Relaxed structures: Cmcm InI(010) on P42/mnm SnO2(100)

2 cells of InI(010) on 3 of SnO2(100), with [001] along [010]; the film is strained by +0.9% and −0.9% in the plane and +0.4% along its normal. The learned potential PET-MAD placed the film on the substrate, for up to three pairs of terminations. DFT then relaxed up to 6 Å on each side of the interface, with the rest of the substrate held and the rest of the film rigid, and the same atoms of each slab alone.

The interface (16 I, 16 In, 48 O and 24 Sn atoms), relaxed in r2SCAN+rVV10:
104
Lattice="0 4.7519 0 -9.6145 0 0 0 0 57.6" pbc="T T F"
O -6.41 1.725 6.847
O -3.206 1.725 6.847
O -0.001 1.725 6.847
Sn -8.013 2.321 7.882
Sn -4.808 2.321 7.882
Sn -1.603 2.321 7.882
O -6.41 3.425 8.741
O -3.205 3.425 8.741
O 0 3.425 8.741
O -8.013 0.973 9.399
O -4.809 0.973 9.399
O -1.604 0.973 9.399
Sn -6.411 0.005 10.283
Sn -3.206 0.005 10.283
Sn -0.001 0.005 10.283
O -8.013 3.822 11.191
O -4.809 3.822 11.191
O -1.604 3.822 11.191
O -6.41 1.451 11.742
O -3.205 1.451 11.742
O 0 1.451 11.742
Sn -8.012 2.376 12.655
Sn -4.807 2.376 12.655
Sn -1.602 2.376 12.655
O -6.41 3.3 13.579
O -3.205 3.3 13.579
O 0 3.3 13.579
O -8.012 0.923 14.108
O -4.807 0.923 14.108
O -1.602 0.923 14.108
Sn -6.41 0 15.031
Sn -3.205 0 15.031
Sn 0 0 15.031
O -8.012 3.828 15.955
O -4.807 3.828 15.955
O -1.602 3.828 15.955
O -6.41 1.452 16.484
O -3.205 1.452 16.484
O 0 1.452 16.484
Sn -8.012 2.376 17.407
Sn -4.807 2.376 17.407
Sn -1.602 2.376 17.407
O -6.41 3.3 18.331
O -3.205 3.3 18.331
O 0 3.3 18.331
O -8.012 0.923 18.86
O -4.807 0.923 18.86
O -1.602 0.923 18.86
Sn -6.41 0 19.783
Sn -3.205 0 19.783
Sn 0 0 19.783
O -8.012 3.828 20.72
O -4.81 3.83 20.707
O -1.599 3.83 20.707
O -9.61 1.434 21.27
O -6.415 1.434 21.27
O -3.205 1.429 21.266
Sn -4.813 2.382 22.145
Sn -1.596 2.382 22.146
Sn -8.012 2.378 22.176
O -3.205 3.346 23.032
O -6.409 3.338 23.09
O -0.001 3.338 23.093
O -4.807 1.065 23.711
O -1.604 1.063 23.712
O -8.011 1.041 23.753
Sn -3.206 4.727 24.485
Sn -6.39 4.708 24.58
Sn -0.019 4.708 24.583
O -4.755 4.086 25.611
O -1.657 4.089 25.616
O -8.01 4.135 25.721
In -3.167 3.758 27.808
In -7.979 3.817 28.017
I -5.686 1.458 28.383
I -0.666 1.461 28.381
I -3.177 3.862 31.185
I -7.987 3.862 31.272
In -5.556 1.495 31.68
In -0.802 1.495 31.685
In -5.582 3.872 34.235
In -0.774 3.872 34.235
I -7.985 1.496 34.825
I -3.178 1.496 34.825
I -5.582 3.872 37.454
I -0.774 3.872 37.454
In -7.985 1.496 38.044
In -3.178 1.496 38.044
In -7.985 3.872 40.571
In -3.178 3.872 40.571
I -5.582 1.496 41.162
I -0.774 1.496 41.162
I -7.985 3.872 43.79
I -3.178 3.872 43.79
In -5.582 1.496 44.381
In -0.774 1.496 44.381
In -5.602 3.869 46.896
In -0.795 3.869 46.896
I -7.992 1.498 47.478
I -3.185 1.498 47.478
I -5.585 3.883 50.11
I -0.777 3.883 50.11
In -7.989 1.501 50.686
In -3.182 1.501 50.686

The strained slab of Cmcm InI(010) alone (16 I and 16 In atoms), relaxed in r2SCAN+rVV10:
32
Lattice="0 4.7519 0 -9.6145 0 0 0 0 35.84" pbc="T T F"
In -7.986 3.862 6.541
In -3.179 3.859 6.543
I -5.585 1.498 7.121
I -0.778 1.498 7.122
I -7.988 3.874 9.751
I -3.18 3.874 9.754
In -5.578 1.493 10.334
In -0.774 1.493 10.333
In -5.585 3.87 12.849
In -0.777 3.87 12.849
I -7.988 1.494 13.439
I -3.181 1.494 13.439
I -5.585 3.87 16.067
I -0.777 3.87 16.067
In -7.988 1.494 16.658
In -3.181 1.494 16.658
In -7.988 3.87 19.185
In -3.181 3.87 19.185
I -5.585 1.494 19.775
I -0.777 1.494 19.775
I -7.988 3.87 22.404
I -3.181 3.87 22.404
In -5.585 1.494 22.994
In -0.777 1.494 22.994
In -5.605 3.866 25.51
In -0.798 3.866 25.51
I -7.995 1.496 26.092
I -3.188 1.496 26.092
I -5.588 3.881 28.723
I -0.78 3.881 28.723
In -7.992 1.498 29.299
In -3.185 1.498 29.299
